RbNaZnO2 (C2/c)

RbNaZnO2 was modelled from CsNaZnS2 (C2/c; itself a constructed crystal) by replacing Cs by Rb, then replacing S by O.

The geometry is from HSE06 (VASP, 520 eV cutoff) under symmetry constraints. Single-point runs followed with mBJ (VASP). Values from r2SCAN (VASP) and the machine-learned potential MACE-MPA-0 follow a separate relaxation.

Computing times, on virtual CPUs of a shared Intel Xeon server
Method | k-points | One run
HSE06 (VASP) | 3×3×3 | 8.4 min on 12 CPUs
r2SCAN (VASP) | 5×5×5 | 3.2 min on 6 CPUs
mBJ (VASP) | 5×5×5 | 4.6 min on 2 CPUs
mBEEF (VASP) | 5×5×5 | 12 min on 2 CPUs
MACE-MPA-0 | n/a | under 1 s on 1 CPU
One run is the wall time to compute the 10-atom cell from scratch, at fixed geometry with those k-points, plus any analysis of its bands, orbitals and charges, which differs between methods. Semilocal runs correct the energies, forces and stresses of HSE06 (VASP) for a coarse k-mesh, and a single run's time leaves them out.

The HSE06 k-mesh is coarse, which can put its gap about 0.05 eV off.

The crystal is monoclinic (C2/c). Its primitive cell in extended XYZ format, in Å:
10
Lattice="3.397 -5.0196 -0.0838 3.397 5.0196 -0.0838 -2.9133 0 4.7451" pbc="T T T"
Na 2.669 2.672 1.102
Na 1.212 -2.672 3.475
O 4.257 -1.068 0.416
O -0.376 1.068 4.162
O 1.08 -1.068 1.789
O 2.8 1.068 2.789
Zn 2.669 -0.09 1.102
Zn 1.212 0.09 3.475
Rb 2.669 -3.787 1.102
Rb 1.212 3.787 3.475

Property | Method and value
Band gap (eV) | HSE06 gives 3.37, r2SCAN gives 2.44, mBJ gives 3.87
Formation energy (eV/atom) | HSE06 gives −1.380, r2SCAN gives −1.546, MACE-MPA-0 gives −1.451
Volume per atom (Å³) | HSE06 gives 15.94, r2SCAN gives 15.68, MACE-MPA-0 gives 16.56
Bulk modulus (GPa) | MACE-MPA-0 gives 49
Harmonic-mean electron mass (m_e) | r2SCAN gives 0.345
Harmonic-mean hole mass (m_e) | r2SCAN gives 1.62

In HSE06 the gap is direct; the valence edge is mainly O p.

At 0 K, MACE-MPA-0 finds no imaginary vibration in a supercell of 80 atoms.